Relaxed structures: P-3m1 CaI2(0001) on R-3c Fe2O3(0001)

4 cells of CaI2(0001) on 3 of Fe2O3(0001), with [1-210] along [10-10]; the film is strained by −3.3% and −3.3% in the plane and +2.9% along its normal. The learned potential PET-MAD placed the film on the substrate, for up to three pairs of terminations. DFT then relaxed up to 6 Å on each side of the interface, with the rest of the substrate held and the rest of the film rigid, and the same atoms of each slab alone.

The interface (12 Ca, 60 Fe, 24 I and 90 O atoms), relaxed in r2SCAN+rVV10:
186
Lattice="0 8.6473 0 -7.4888 -4.3237 0 0 0 56" pbc="T T F"
Fe -4.992 0.001 7.14
Fe 0 0.001 7.14
Fe -2.496 4.325 7.14
O -6.549 -2.823 7.266
O -4.163 -1.563 7.266
O -6.761 0.063 7.265
O -1.768 0.063 7.265
O -4.053 1.501 7.266
O -6.659 2.761 7.266
O -1.666 2.761 7.266
O -4.265 4.386 7.265
O -1.556 5.824 7.266
Fe -2.496 -1.441 8.148
Fe -4.992 2.882 8.148
Fe 0 2.882 8.148
Fe -4.993 -2.882 8.507
Fe -2.496 1.441 8.507
Fe 0 5.765 8.507
O -5.944 -1.443 9.501
O -3.267 -0.103 9.501
O -5.766 1.544 9.499
O -0.773 1.544 9.499
O -3.448 2.88 9.501
O -5.763 4.221 9.501
O -0.77 4.221 9.501
O -3.27 5.868 9.499
O -0.952 7.204 9.501
Fe -4.993 -0.001 10.367
Fe 0 -0.001 10.367
Fe -2.497 4.323 10.367
Fe -2.497 -1.441 10.91
Fe -4.993 2.882 10.91
Fe -0.001 2.882 10.91
O -6.722 -2.995 11.746
O -4.225 -1.329 11.746
O -6.527 0 11.746
O -1.534 0 11.746
O -4.225 1.329 11.746
O -6.722 2.995 11.746
O -1.729 2.995 11.746
O -4.03 4.324 11.746
O -1.729 5.652 11.746
Fe -4.992 -2.882 12.582
Fe -2.496 1.441 12.582
Fe 0 5.765 12.582
Fe -4.992 0 13.194
Fe 0 0 13.194
Fe -2.496 4.324 13.194
O -5.76 -1.554 14.029
O -3.263 0.113 14.029
O -5.955 1.441 14.029
O -0.962 1.441 14.029
O -3.263 2.77 14.029
O -5.76 4.436 14.029
O -0.767 4.436 14.029
O -3.458 5.765 14.029
O -0.767 7.093 14.029
Fe -2.496 -1.441 14.865
Fe -4.992 2.882 14.865
Fe 0 2.882 14.865
Fe -4.992 -2.882 15.476
Fe -2.496 1.441 15.476
Fe 0 5.765 15.476
O -6.722 -2.77 16.312
O -4.03 -1.441 16.312
O -6.722 -0.113 16.312
O -1.729 -0.113 16.312
O -4.225 1.554 16.312
O -6.527 2.882 16.312
O -1.534 2.882 16.312
O -4.225 4.211 16.312
O -1.729 5.878 16.312
Fe -4.992 0 17.148
Fe 0 0 17.148
Fe -2.496 4.324 17.148
Fe -2.496 -1.441 17.759
Fe -4.992 2.882 17.759
Fe 0 2.882 17.759
O -5.76 -1.329 18.595
O -3.458 0 18.595
O -5.76 1.329 18.595
O -0.767 1.329 18.595
O -3.263 2.995 18.595
O -5.955 4.324 18.595
O -0.962 4.324 18.595
O -3.263 5.652 18.595
O -0.767 7.319 18.595
Fe -4.992 -2.882 19.431
Fe -2.496 1.441 19.431
Fe 0 5.765 19.431
Fe -4.992 0 20.042
Fe 0 0 20.042
Fe -2.496 4.324 20.042
O -6.527 -2.882 20.878
O -4.225 -1.554 20.878
O -6.722 0.113 20.878
O -1.729 0.113 20.878
O -4.03 1.441 20.878
O -6.722 2.77 20.878
O -1.729 2.77 20.878
O -4.225 4.436 20.878
O -1.534 5.765 20.878
Fe -2.496 -1.441 21.714
Fe -4.992 2.882 21.714
Fe 0 2.882 21.714
Fe -4.992 -2.882 22.325
Fe -2.496 1.441 22.325
Fe 0 5.765 22.325
O -5.955 -1.441 23.161
O -3.263 -0.113 23.161
O -5.76 1.554 23.161
O -0.767 1.554 23.161
O -3.458 2.882 23.161
O -5.76 4.211 23.161
O -0.767 4.211 23.161
O -3.263 5.878 23.161
O -0.962 7.206 23.161
Fe -4.996 -0.004 24.001
Fe -0.002 0.004 24.002
Fe -2.491 4.323 24.002
Fe -2.496 -1.441 24.603
Fe -4.992 2.882 24.58
Fe 0 2.882 24.605
O -6.707 -2.98 25.457
O -4.226 -1.347 25.452
O -6.546 0.005 25.456
O -1.549 0.01 25.452
O -4.209 1.363 25.478
O -6.7 2.964 25.478
O -1.724 2.974 25.457
O -4.067 4.319 25.48
O -1.713 5.66 25.452
Fe -4.998 -2.867 26.428
Fe -2.48 1.438 26.427
Fe -0.01 5.752 26.426
Fe -4.986 -0.017 26.839
Fe -0.016 0.002 26.839
Fe -2.485 4.337 26.84
O -3.31 0.087 27.721
O -5.935 1.374 27.723
O -0.916 1.405 27.75
O -3.214 2.821 27.727
O -0.819 4.414 27.749
O -5.828 4.452 27.725
O -3.413 5.736 27.724
O -0.765 7.146 27.721
O -5.752 -1.497 27.75
Fe -4.992 2.882 27.809
Fe -2.496 -1.442 28.184
Fe 0 2.881 28.168
I -6.226 -3.548 30.904
I -6.231 0.722 30.905
I -2.438 2.906 30.903
I -2.47 -1.416 30.982
Ca -4.966 2.909 32.707
Ca -5.016 -1.412 32.778
Ca -1.194 0.789 32.776
Ca -1.198 5.026 32.777
I -3.718 0.753 34.574
I -7.456 2.908 34.574
I -3.722 5.066 34.574
I -7.462 -1.415 34.658
I -6.213 -3.575 38.052
I -2.468 -1.413 38.052
I -6.213 0.749 38.052
I -2.468 2.911 38.052
Ca -4.966 -1.412 39.897
Ca -1.221 0.75 39.897
Ca -4.966 2.912 39.897
Ca -1.221 5.074 39.897
I -7.463 -1.412 41.743
I -3.719 0.75 41.743
I -7.463 2.911 41.743
I -3.719 5.073 41.743
I -6.213 -3.578 45.225
I -2.469 -1.416 45.225
I -6.213 0.746 45.225
I -2.469 2.908 45.225
Ca -4.965 -1.416 47.066
Ca -1.22 0.746 47.066
Ca -4.965 2.907 47.066
Ca -1.22 5.069 47.066
I -7.463 -1.416 48.9
I -3.718 0.746 48.9
I -7.463 2.908 48.9
I -3.718 5.07 48.9

The strained slab of P-3m1 CaI2(0001) alone (12 Ca and 24 I atoms), relaxed in r2SCAN+rVV10:
36
Lattice="0 8.6473 0 -7.4888 -4.3237 0 0 0 32" pbc="T T F"
I -6.216 -3.576 6.997
I -2.471 -1.413 6.996
I -6.218 0.75 6.995
I -2.468 2.912 6.996
Ca -4.967 -1.414 8.831
Ca -1.221 0.749 8.835
Ca -4.964 2.909 8.829
Ca -1.223 5.074 8.829
I -7.462 -1.411 10.673
I -3.718 0.749 10.673
I -7.458 2.912 10.672
I -3.718 5.073 10.672
I -6.212 -3.568 14.157
I -2.467 -1.406 14.157
I -6.212 0.756 14.157
I -2.467 2.918 14.157
Ca -4.965 -1.405 16.003
Ca -1.22 0.757 16.003
Ca -4.965 2.919 16.003
Ca -1.22 5.081 16.003
I -7.463 -1.405 17.849
I -3.718 0.757 17.849
I -7.463 2.918 17.849
I -3.718 5.08 17.849
I -6.213 -3.571 21.33
I -2.468 -1.409 21.33
I -6.213 0.753 21.33
I -2.468 2.914 21.33
Ca -4.964 -1.409 23.171
Ca -1.219 0.753 23.171
Ca -4.964 2.914 23.171
Ca -1.219 5.076 23.171
I -7.462 -1.409 25.005
I -3.717 0.753 25.005
I -7.462 2.915 25.005
I -3.717 5.077 25.005
